Relaxed structures: P63/mmc YCuO2(10-10) on I4/mmm Ba2HfS4(001)

3 cells of YCuO2(10-10) on 5 of Ba2HfS4(001), with [0001] along [2-10]; the film is strained by +4.3% and −3.0% in the plane and +0.1% along its normal. The learned potential PET-MAD placed the film on the substrate, for up to three pairs of terminations. DFT then relaxed up to 6 Å on each side of the interface, with the rest of the substrate held and the rest of the film rigid, and the same atoms of each slab alone.

The interface (30 Ba, 36 Cu, 15 Hf, 72 O, 60 S and 36 Y atoms), relaxed in r2SCAN+rVV10:
249
Lattice="4.9221 9.8442 0 -9.8442 4.9221 0 0 0 53.76" pbc="T T F"
S -4.925 4.919 6.92
S -0.003 4.919 6.92
S -4.925 9.841 6.92
S -0.003 9.841 6.92
S 4.919 9.841 6.92
Ba -2.458 2.459 7.339
Ba -7.38 7.381 7.339
Ba -2.458 7.381 7.339
Ba 2.464 7.381 7.339
Ba -2.458 12.303 7.339
Hf -4.921 4.92 9.439
Hf 0.001 4.92 9.439
Hf -4.921 9.842 9.439
Hf 0.001 9.842 9.439
Hf -4.921 14.764 9.439
S -4.918 2.459 9.48
S 0.004 2.459 9.48
S -7.382 4.919 9.479
S -2.46 4.919 9.479
S -4.918 7.381 9.48
S 0.004 7.381 9.48
S -7.382 9.841 9.479
S -2.46 9.841 9.479
S 2.462 9.841 9.479
S -4.918 12.303 9.48
Ba -2.461 2.461 11.714
Ba -7.383 7.383 11.714
Ba -2.461 7.383 11.714
Ba 2.461 7.383 11.714
Ba -2.461 12.305 11.714
S 0 0 12.033
S -4.922 4.922 12.033
S 0 4.922 12.033
S -4.922 9.844 12.033
S 0 9.844 12.033
S -2.461 2.461 14.788
S -7.383 7.383 14.788
S -2.461 7.383 14.788
S 2.461 7.383 14.788
S -2.461 12.305 14.788
Ba 0 0 15.107
Ba -4.922 4.922 15.107
Ba 0 4.922 15.107
Ba -4.922 9.844 15.107
Ba 0 9.844 15.107
S -4.922 2.461 17.345
Hf -2.461 2.461 17.345
S 0 2.461 17.345
S -7.383 4.922 17.345
S -2.461 4.922 17.345
S 2.461 4.922 17.345
Hf -7.383 7.383 17.345
S -4.922 7.383 17.345
Hf -2.461 7.383 17.345
S 0 7.383 17.345
Hf 2.461 7.383 17.345
S -2.461 9.844 17.345
S 2.461 9.844 17.345
S -4.922 12.305 17.345
Hf -2.461 12.305 17.345
Ba 0 0 19.582
Ba -4.922 4.922 19.582
Ba 0 4.922 19.582
Ba -4.922 9.844 19.582
Ba 0 9.844 19.582
S -2.461 2.461 19.901
S -7.383 7.383 19.901
S -2.461 7.383 19.901
S 2.461 7.383 19.901
S -2.461 12.305 19.901
S 0 0 22.657
S -4.922 4.922 22.657
S 0 4.922 22.657
S -4.922 9.844 22.657
S 0 9.844 22.657
Ba -2.461 2.461 22.975
Ba -7.383 7.383 22.975
Ba -2.461 7.383 22.975
Ba 2.461 7.383 22.975
Ba -2.461 12.305 22.975
S -7.373 9.802 25.131
S -4.926 12.328 25.094
S 0.01 12.289 25.086
S -0.044 2.449 25.182
S -7.389 4.946 25.181
Hf -4.929 4.918 25.231
Hf -0.007 4.931 25.213
S -2.474 4.992 25.216
S -2.455 9.827 25.158
Hf -4.92 9.85 25.197
Hf -0.005 9.855 25.247
S 0.018 7.404 25.256
Hf 4.917 9.842 25.26
S -4.928 7.385 25.396
S 2.454 9.832 25.401
Ba -2.505 2.647 27.347
Ba 2.523 7.147 27.345
Ba -2.456 12.306 27.291
Ba -7.511 7.362 27.437
Ba -2.426 7.539 27.546
S -4.981 4.551 27.736
S 0.104 4.861 27.664
S -4.869 10.189 27.678
S -9.664 4.873 27.905
S -0.225 9.996 27.94
O -2.231 3.913 29.67
O 2.608 5.86 29.707
Cu -1.356 5.521 29.839
O -3.548 8.788 29.872
O 1.203 2.54 29.964
Cu 1.804 4.254 29.958
O -0.718 7.232 29.962
Cu -4.611 7.403 30.136
O -5.664 6.01 30.221
Y -4.255 4.297 30.634
Y -5.142 10.406 30.581
Y -1.617 9.118 30.716
Y -0.888 2.527 30.793
Y -7.675 5.648 30.795
Y 1.329 7.218 30.86
O -3.073 2.462 31.7
O -6.312 3.958 31.701
O 3.558 7.305 31.689
O -3.105 10.716 31.66
Cu -2.258 12.265 31.724
O 0.076 0.716 31.765
Cu 4.275 8.927 31.788
O 0.427 9.056 31.785
Cu 1.151 10.683 31.812
O -3.827 5.002 32.717
Cu -2.996 6.601 32.652
Cu -6.379 8.115 32.676
O -2.146 8.194 32.705
O -5.536 9.699 32.674
O -0.553 3.273 32.793
Cu 0.243 4.866 32.768
O -7.231 6.525 32.774
O 1.018 6.47 32.847
Y -2.671 3.27 33.737
Y -5.9 4.916 33.727
Y 3.157 6.512 33.738
Y -3.47 9.772 33.702
Y 0.594 1.527 33.804
Y -0.149 8.233 33.802
O -4.717 3.231 34.733
O -4.65 11.454 34.725
Cu -0.6 11.477 34.747
Cu -3.848 13.053 34.747
O -1.472 1.58 34.768
O -7.976 4.808 34.77
O 1.935 8.197 34.759
Cu 2.689 9.811 34.762
O -1.404 9.881 34.759
O 1.082 2.463 35.797
O -2.2 4.103 35.797
Cu 1.876 4.07 35.794
O -5.481 5.744 35.797
Cu -1.406 5.71 35.794
O 2.672 5.674 35.797
O -0.609 7.315 35.797
Cu -4.687 7.351 35.794
O -3.89 8.956 35.797
Y -0.992 2.428 36.799
Y -4.274 4.069 36.799
Y -7.555 5.709 36.799
Y 1.466 7.351 36.799
Y -1.815 8.992 36.799
Y -5.097 10.633 36.799
O 0.214 0.751 37.8
O -3.067 2.392 37.8
O -6.349 4.033 37.8
O 3.541 7.386 37.8
O 0.259 9.027 37.8
Cu 4.337 8.992 37.808
Cu 1.056 10.633 37.808
O -3.022 10.668 37.8
Cu -2.226 12.273 37.808
O -0.559 3.283 38.847
O -3.84 4.924 38.847
Cu 0.235 4.89 38.844
Cu -3.046 6.531 38.844
O 1.032 6.495 38.847
O -7.122 6.564 38.847
O -2.25 8.135 38.847
Cu -6.328 8.171 38.844
O -5.531 9.776 38.847
Y 0.648 1.608 39.849
Y -2.633 3.248 39.849
Y -5.914 4.889 39.849
Y 3.107 6.531 39.849
Y -0.175 8.171 39.849
Y -3.456 9.812 39.849
O -1.427 1.571 40.85
O -4.708 3.212 40.85
O -7.99 4.853 40.85
O 1.9 8.207 40.85
O -1.382 9.847 40.85
Cu 2.697 9.812 40.858
O -4.663 11.488 40.85
Cu -0.585 11.453 40.858
Cu -3.866 13.094 40.858
O 1.082 2.463 41.897
O -2.2 4.103 41.897
Cu 1.876 4.07 41.894
O -5.481 5.744 41.897
Cu -1.406 5.71 41.894
O 2.672 5.674 41.897
O -0.609 7.315 41.897
Cu -4.687 7.351 41.894
O -3.89 8.956 41.897
Y -0.971 2.464 42.898
Y -4.253 4.104 42.898
Y -7.534 5.745 42.898
Y 1.446 7.318 42.899
Y -1.835 8.958 42.899
Y -5.117 10.599 42.899
O 0.221 0.745 43.878
O -3.061 2.385 43.878
O -6.342 4.026 43.878
O 3.536 7.393 43.877
O 0.254 9.033 43.877
Cu 4.338 8.992 43.876
Cu 1.056 10.633 43.876
O -3.027 10.674 43.877
Cu -2.225 12.273 43.876
Cu 0.234 4.889 44.863
Cu -3.048 6.53 44.863
Cu -6.329 8.171 44.863
O -0.559 3.289 44.955
O -3.84 4.93 44.955
O 1.033 6.484 44.952
O -7.122 6.57 44.955
O -2.249 8.125 44.952
O -5.53 9.765 44.952
Y 0.564 1.442 45.925
Y -2.717 3.083 45.925
Y -5.998 4.723 45.925
Y 3.188 6.698 45.925
Y -0.093 8.339 45.925
Y -3.375 9.979 45.925
O -1.424 1.568 46.849
O -4.705 3.209 46.849
O -7.987 4.85 46.849
O 1.892 8.208 46.849
O -1.39 9.848 46.849
Cu 2.695 9.811 46.844
O -4.671 11.489 46.849
Cu -0.587 11.451 46.844
Cu -3.868 13.092 46.844

The strained slab of P63/mmc YCuO2(10-10) alone (36 Cu, 72 O and 36 Y atoms), relaxed in r2SCAN+rVV10:
144
Lattice="4.9221 9.8442 0 -9.8442 4.9221 0 0 0 30.24" pbc="T T F"
O 1.087 2.472 6.605
O -2.194 4.114 6.605
Cu 1.885 4.076 6.618
Cu -1.396 5.717 6.618
O 2.683 5.68 6.606
O -5.476 5.754 6.606
O -0.598 7.321 6.606
Cu -4.678 7.358 6.618
O -3.88 8.961 6.605
Y -0.896 2.608 7.527
Y -4.177 4.249 7.527
Y -7.459 5.889 7.527
Y 1.385 7.185 7.527
Y -1.896 8.826 7.527
Y -5.178 10.466 7.527
O 0.224 0.745 8.495
O -3.058 2.386 8.494
O -6.339 4.027 8.495
O 3.546 7.408 8.495
O 0.264 9.048 8.495
O -3.017 10.689 8.495
Cu 4.346 8.999 8.574
Cu 1.064 10.639 8.574
Cu -2.217 12.28 8.574
O -0.552 3.296 9.573
O -3.833 4.936 9.573
Cu 0.245 4.897 9.575
Cu -3.037 6.537 9.575
O 1.04 6.498 9.573
O -7.115 6.577 9.573
O -2.241 8.138 9.573
Cu -6.319 8.178 9.576
O -5.523 9.779 9.573
Y 0.637 1.572 10.548
Y -2.645 3.213 10.548
Y -5.926 4.853 10.548
Y 3.133 6.581 10.548
Y -0.149 8.221 10.548
Y -3.43 9.862 10.548
O -1.416 1.567 11.553
O -4.698 3.207 11.554
O -7.979 4.848 11.554
O 1.904 8.226 11.554
Cu 2.705 9.819 11.551
O -1.377 9.867 11.554
O -4.659 11.508 11.554
Cu -0.576 11.459 11.551
Cu -3.858 13.1 11.551
O 1.089 2.47 12.592
O -2.192 4.11 12.592
Cu 1.883 4.077 12.589
Cu -1.398 5.718 12.589
O 2.68 5.681 12.592
O -5.474 5.751 12.592
O -0.602 7.322 12.592
Cu -4.68 7.358 12.589
O -3.883 8.963 12.592
Y -0.985 2.435 13.594
Y -4.266 4.076 13.594
Y -7.548 5.716 13.594
Y 1.473 7.358 13.594
Y -1.808 8.999 13.594
Y -5.089 10.64 13.594
O 0.221 0.758 14.595
O -3.06 2.399 14.595
O -6.342 4.04 14.595
O 3.548 7.393 14.595
O 0.266 9.034 14.595
Cu 4.345 8.999 14.603
Cu 1.063 10.64 14.603
O -3.015 10.675 14.595
Cu -2.218 12.28 14.603
O -0.552 3.29 15.642
O -3.833 4.931 15.642
Cu 0.242 4.897 15.638
Cu -3.039 6.538 15.638
O 1.039 6.502 15.642
O -7.114 6.571 15.642
O -2.242 8.142 15.642
Cu -6.321 8.178 15.638
O -5.524 9.783 15.642
Y 0.656 1.615 16.643
Y -2.626 3.255 16.643
Y -5.907 4.896 16.643
Y 3.114 6.538 16.643
Y -0.167 8.179 16.643
Y -3.449 9.819 16.643
O -1.419 1.579 17.645
O -4.701 3.219 17.645
O -7.982 4.86 17.645
O 1.907 8.214 17.645
O -1.374 9.854 17.645
O -4.656 11.495 17.645
Cu 2.704 9.819 17.653
Cu -0.578 11.46 17.653
Cu -3.859 13.101 17.653
O 1.089 2.47 18.692
O -2.192 4.11 18.692
Cu 1.883 4.077 18.688
Cu -1.398 5.718 18.688
O 2.68 5.681 18.692
O -5.474 5.751 18.692
O -0.602 7.322 18.692
Cu -4.68 7.358 18.688
O -3.883 8.963 18.692
Y -0.964 2.471 19.693
Y -4.246 4.112 19.693
Y -7.527 5.752 19.693
Y 1.453 7.325 19.694
Y -1.828 8.965 19.694
Y -5.11 10.606 19.694
O 0.228 0.752 20.673
O -3.053 2.393 20.673
O -6.335 4.033 20.673
O 3.543 7.4 20.672
O 0.262 9.04 20.672
Cu 4.345 8.999 20.671
Cu 1.064 10.64 20.671
O -3.02 10.681 20.672
Cu -2.218 12.28 20.671
O -0.551 3.296 21.749
O -3.833 4.937 21.749
Cu 0.241 4.896 21.658
Cu -3.04 6.537 21.658
O 1.04 6.491 21.746
O -7.114 6.578 21.749
O -2.241 8.132 21.746
Cu -6.322 8.178 21.658
O -5.523 9.772 21.746
Y 0.572 1.449 22.72
Y -2.71 3.09 22.72
Y -5.991 4.73 22.72
Y 3.195 6.705 22.719
Y -0.086 8.346 22.719
Y -3.368 9.986 22.719
O -1.417 1.575 23.644
O -4.698 3.216 23.644
O -7.979 4.857 23.644
O 1.899 8.215 23.644
Cu 2.702 9.818 23.639
O -1.382 9.855 23.644
O -4.664 11.496 23.644
Cu -0.579 11.459 23.639
Cu -3.861 13.099 23.639
